Relaxed structures from a DFT study of Si substituting for Ni at the Σ5 (310)[001] symmetric tilt grain boundary in CsCl-type NiAl

They can include metastable forms and reference structures, such as a clean host or a free molecule. Learned potentials proposed many of the starting structures, and made any amorphous part.

A slab (Al84Ni83Si, net moment 1.6 μB), relaxed in r2SCAN with the first 24 atoms held:
168
Lattice="8.5913 0 0 0 9.056 0 0 0 38.56" pbc="T T F"
Al 1.433 8.987 15.665
Al 4.297 8.987 15.665
Al 7.16 8.987 15.665
Al 1.433 2.622 16.239
Al 4.297 2.622 16.239
Al 7.16 2.622 16.239
Ni 0.001 7.125 16.329
Ni 2.865 7.125 16.329
Ni 5.728 7.125 16.329
Ni 0.001 0.925 17.533
Ni 2.865 0.925 17.533
Ni 5.728 0.925 17.533
Al 1.433 5.325 17.505
Al 4.297 5.325 17.505
Al 7.16 5.325 17.505
Ni 0.001 7.131 18.692
Ni 2.865 7.131 18.692
Ni 5.728 7.131 18.692
Al 1.433 2.632 18.786
Al 4.297 2.632 18.786
Al 7.16 2.632 18.786
Al 1.433 8.985 19.389
Al 4.297 8.985 19.389
Al 7.16 8.985 19.389
Si 1.348 6.21 5.942
Al 1.324 8.701 6.507
Al 4.366 8.853 6.518
Ni 0.074 4.507 6.614
Ni 2.787 4.574 6.649
Al 7.227 8.609 6.576
Ni 5.74 4.559 6.665
Al 1.453 2.66 7.245
Al 4.307 2.682 7.246
Al 7.135 2.698 7.251
Ni 2.921 7.134 7.373
Ni 5.649 7.134 7.486
Ni 2.823 0.789 8.054
Ni 8.576 0.852 8.12
Ni 5.782 0.846 8.155
Al 4.275 5.348 8.338
Al 7.233 5.46 8.26
Al 1.412 5.397 8.406
Ni 0 3.518 9.156
Ni 2.859 3.494 9.167
Ni 5.738 3.518 9.192
Al 1.418 8.056 9.174
Al 4.285 8.088 9.214
Al 7.178 8.056 9.2
Al 1.436 1.684 10
Al 4.294 1.687 9.991
Al 7.167 1.698 10.018
Ni 5.739 6.265 10.13
Ni 0.001 6.263 10.206
Ni 2.857 6.292 10.182
Al 1.44 4.417 10.989
Al 4.291 4.428 10.973
Al 7.162 4.426 10.969
Ni 0.005 8.958 10.993
Ni 2.855 8.958 11.008
Ni 5.733 8.969 11.002
Ni 0.004 2.595 11.826
Ni 2.87 2.587 11.824
Ni 5.724 2.598 11.838
Al 4.307 7.18 11.939
Al 7.151 7.182 11.949
Al 1.434 7.184 11.959
Al 1.43 0.809 12.779
Al 4.296 0.806 12.778
Al 7.165 0.808 12.779
Ni 5.727 5.342 12.784
Ni 2.87 5.353 12.793
Ni 8.59 5.35 12.786
Al 1.436 3.533 13.655
Al 4.294 3.535 13.658
Al 7.161 3.534 13.656
Ni 0 8.1 13.788
Ni 2.867 8.097 13.786
Ni 5.729 8.101 13.78
Ni 0.001 1.692 14.541
Ni 2.866 1.689 14.538
Ni 5.728 1.694 14.536
Al 1.433 6.255 14.606
Al 4.299 6.256 14.602
Al 7.158 6.256 14.602
Ni 0 4.482 15.485
Ni 2.866 4.484 15.498
Ni 5.728 4.481 15.502
Ni 0.002 4.507 19.497
Ni 2.866 4.507 19.499
Ni 5.729 4.507 19.497
Al 1.433 6.271 20.427
Al 4.297 6.27 20.427
Al 7.161 6.27 20.427
Ni 0.001 1.698 20.488
Ni 2.865 1.699 20.488
Ni 5.729 1.699 20.488
Al 1.433 3.563 21.346
Al 4.298 3.563 21.345
Al 7.161 3.563 21.345
Ni 0.002 8.091 21.275
Ni 2.865 8.091 21.275
Ni 5.729 8.09 21.274
Ni 0.002 5.371 22.234
Ni 2.866 5.371 22.234
Ni 5.73 5.371 22.236
Al 1.433 0.814 22.254
Al 4.298 0.814 22.254
Al 7.161 0.814 22.254
Ni 2.866 2.644 23.149
Ni 5.73 2.645 23.148
Al 1.434 7.18 23.131
Al 4.298 7.18 23.13
Al 7.162 7.18 23.131
Ni 0.002 2.645 23.15
Al 1.434 4.463 24.048
Al 4.298 4.463 24.048
Al 7.162 4.463 24.048
Ni 0.003 8.975 24.058
Ni 2.866 8.975 24.059
Ni 5.73 8.974 24.059
Al 1.435 1.743 24.945
Al 4.299 1.743 24.945
Al 7.162 1.742 24.945
Ni 0.003 6.265 24.962
Ni 2.867 6.265 24.961
Ni 5.73 6.265 24.961
Ni 0.003 3.556 25.851
Ni 2.867 3.556 25.85
Ni 5.731 3.556 25.85
Al 1.435 8.072 25.861
Al 4.299 8.072 25.861
Al 7.163 8.072 25.861
Ni 0.003 0.859 26.746
Ni 2.867 0.859 26.746
Ni 5.731 0.859 26.746
Al 1.435 5.347 26.795
Al 4.299 5.347 26.796
Al 7.163 5.347 26.796
Al 1.436 2.677 27.666
Al 4.3 2.677 27.666
Al 7.163 2.677 27.666
Ni 0.004 7.143 27.661
Ni 2.868 7.143 27.661
Ni 5.731 7.143 27.66
Al 1.436 8.982 28.519
Al 4.3 8.982 28.52
Al 7.163 8.982 28.519
Ni 0.004 4.466 28.675
Ni 2.868 4.466 28.675
Ni 5.731 4.466 28.676
Ni 0.004 1.724 29.398
Ni 2.868 1.724 29.398
Ni 5.731 1.724 29.398
Al 1.436 6.288 29.569
Al 4.3 6.288 29.569
Al 7.163 6.288 29.569
Ni 0.004 8.128 30.229
Ni 2.868 8.128 30.229
Ni 5.731 8.128 30.229
Al 1.436 3.506 30.442
Al 4.3 3.506 30.441
Al 7.163 3.506 30.441
Al 1.436 0.706 31.291
Al 4.3 0.706 31.291
Al 7.164 0.706 31.291
Ni 0.004 2.457 32.028
Ni 2.868 2.457 32.028
Ni 5.732 2.457 32.028

A slab (Al84Ni83Si, net moment 1.6 μB), relaxed in r2SCAN with the first 24 atoms held:
168
Lattice="8.5913 0 0 0 9.056 0 0 0 38.56" pbc="T T F"
Al 1.433 8.987 15.665
Al 4.297 8.987 15.665
Al 7.16 8.987 15.665
Al 1.433 2.622 16.239
Al 4.297 2.622 16.239
Al 7.16 2.622 16.239
Ni 0.001 7.125 16.329
Ni 2.865 7.125 16.329
Ni 5.728 7.125 16.329
Ni 0.001 0.925 17.533
Ni 2.865 0.925 17.533
Ni 5.728 0.925 17.533
Al 1.433 5.325 17.505
Al 4.297 5.325 17.505
Al 7.16 5.325 17.505
Ni 0.001 7.131 18.692
Ni 2.865 7.131 18.692
Ni 5.728 7.131 18.692
Al 1.433 2.632 18.786
Al 4.297 2.632 18.786
Al 7.16 2.632 18.786
Al 1.433 8.985 19.389
Al 4.297 8.985 19.389
Al 7.16 8.985 19.389
Si 0.005 4.636 6.438
Al 1.408 8.796 6.493
Al 4.299 8.799 6.484
Al 7.19 8.797 6.492
Ni 2.505 4.558 6.616
Ni 6.092 4.558 6.615
Al 4.299 2.78 7.217
Al 1.442 2.61 7.299
Al 7.155 2.611 7.299
Ni 0.003 6.971 7.267
Ni 2.849 7.144 7.408
Ni 5.749 7.144 7.407
Ni 2.889 0.839 8.116
Ni 5.708 0.839 8.115
Ni 0.004 0.858 8.141
Al 4.299 5.344 8.159
Al 1.443 5.41 8.456
Al 7.154 5.41 8.455
Ni 0.004 3.543 9.159
Ni 2.875 3.522 9.166
Ni 5.723 3.522 9.166
Al 1.422 8.069 9.16
Al 4.299 8.065 9.156
Al 7.175 8.069 9.159
Al 1.443 1.696 10.015
Al 4.298 1.698 9.998
Al 7.154 1.696 10.014
Ni 0.001 6.29 10.21
Ni 2.906 6.289 10.157
Ni 5.691 6.289 10.157
Al 1.442 4.43 10.998
Al 4.298 4.428 10.958
Al 7.155 4.43 10.998
Ni 0.002 8.957 10.975
Ni 2.874 8.961 10.988
Ni 5.723 8.96 10.987
Ni 0.003 2.596 11.82
Ni 2.871 2.596 11.836
Ni 5.725 2.596 11.835
Al 1.446 7.185 11.944
Al 7.15 7.185 11.945
Al 4.298 7.189 11.953
Al 1.43 0.807 12.771
Al 4.298 0.807 12.776
Al 7.165 0.807 12.771
Ni 2.874 5.348 12.791
Ni 5.721 5.348 12.791
Ni 0.002 5.355 12.802
Al 1.431 3.534 13.658
Al 4.298 3.535 13.659
Al 7.164 3.534 13.658
Ni 0.002 8.098 13.781
Ni 2.864 8.101 13.782
Ni 5.732 8.101 13.783
Ni 0.001 1.685 14.544
Ni 2.863 1.691 14.535
Ni 5.731 1.692 14.534
Al 1.436 6.257 14.604
Al 4.297 6.259 14.605
Al 7.158 6.257 14.604
Ni 0.001 4.485 15.496
Ni 2.866 4.482 15.501
Ni 5.727 4.482 15.501
Ni 0.001 4.505 19.5
Ni 2.865 4.507 19.498
Ni 5.729 4.507 19.498
Al 1.433 6.27 20.427
Al 4.297 6.27 20.428
Al 7.161 6.27 20.427
Ni 0.001 1.698 20.486
Ni 2.865 1.699 20.489
Ni 5.728 1.699 20.489
Al 1.433 3.562 21.346
Al 4.297 3.563 21.345
Al 7.161 3.562 21.346
Ni 0.001 8.091 21.275
Ni 2.865 8.091 21.274
Ni 5.729 8.091 21.275
Ni 0.002 5.37 22.234
Ni 2.866 5.371 22.235
Ni 5.73 5.371 22.235
Al 1.433 0.815 22.254
Al 4.297 0.814 22.255
Al 7.161 0.815 22.254
Ni 2.866 2.645 23.15
Ni 5.73 2.645 23.15
Al 1.434 7.18 23.131
Al 4.298 7.181 23.13
Al 7.162 7.18 23.131
Ni 0.002 2.644 23.151
Al 1.434 4.463 24.048
Al 4.298 4.463 24.048
Al 7.162 4.463 24.048
Ni 0.003 8.975 24.059
Ni 2.866 8.975 24.059
Ni 5.73 8.974 24.059
Al 1.435 1.743 24.946
Al 4.299 1.742 24.945
Al 7.162 1.743 24.946
Ni 0.003 6.265 24.962
Ni 2.867 6.265 24.962
Ni 5.73 6.265 24.961
Ni 2.867 3.556 25.85
Ni 5.731 3.556 25.85
Ni 0.003 3.556 25.852
Al 1.435 8.072 25.861
Al 4.299 8.072 25.861
Al 7.163 8.072 25.861
Ni 0.003 0.859 26.746
Ni 2.867 0.859 26.747
Ni 5.731 0.859 26.747
Al 1.435 5.347 26.796
Al 4.299 5.347 26.796
Al 7.163 5.347 26.796
Al 1.436 2.677 27.666
Al 4.3 2.677 27.666
Al 7.163 2.677 27.666
Ni 0.004 7.143 27.661
Ni 2.868 7.143 27.661
Ni 5.731 7.143 27.661
Al 1.436 8.982 28.52
Al 4.299 8.982 28.52
Al 7.163 8.982 28.52
Ni 0.004 4.466 28.675
Ni 2.868 4.467 28.676
Ni 5.731 4.467 28.676
Ni 0.004 1.724 29.398
Ni 2.868 1.724 29.398
Ni 5.731 1.724 29.398
Al 1.436 6.288 29.569
Al 4.3 6.288 29.569
Al 7.163 6.288 29.569
Ni 0.004 8.128 30.23
Ni 2.867 8.128 30.229
Ni 5.731 8.128 30.229
Al 1.436 3.506 30.442
Al 4.3 3.506 30.442
Al 7.163 3.506 30.442
Al 1.436 0.706 31.291
Al 4.3 0.706 31.292
Al 7.164 0.706 31.291
Ni 0.004 2.457 32.028
Ni 2.868 2.457 32.028
Ni 5.731 2.457 32.028
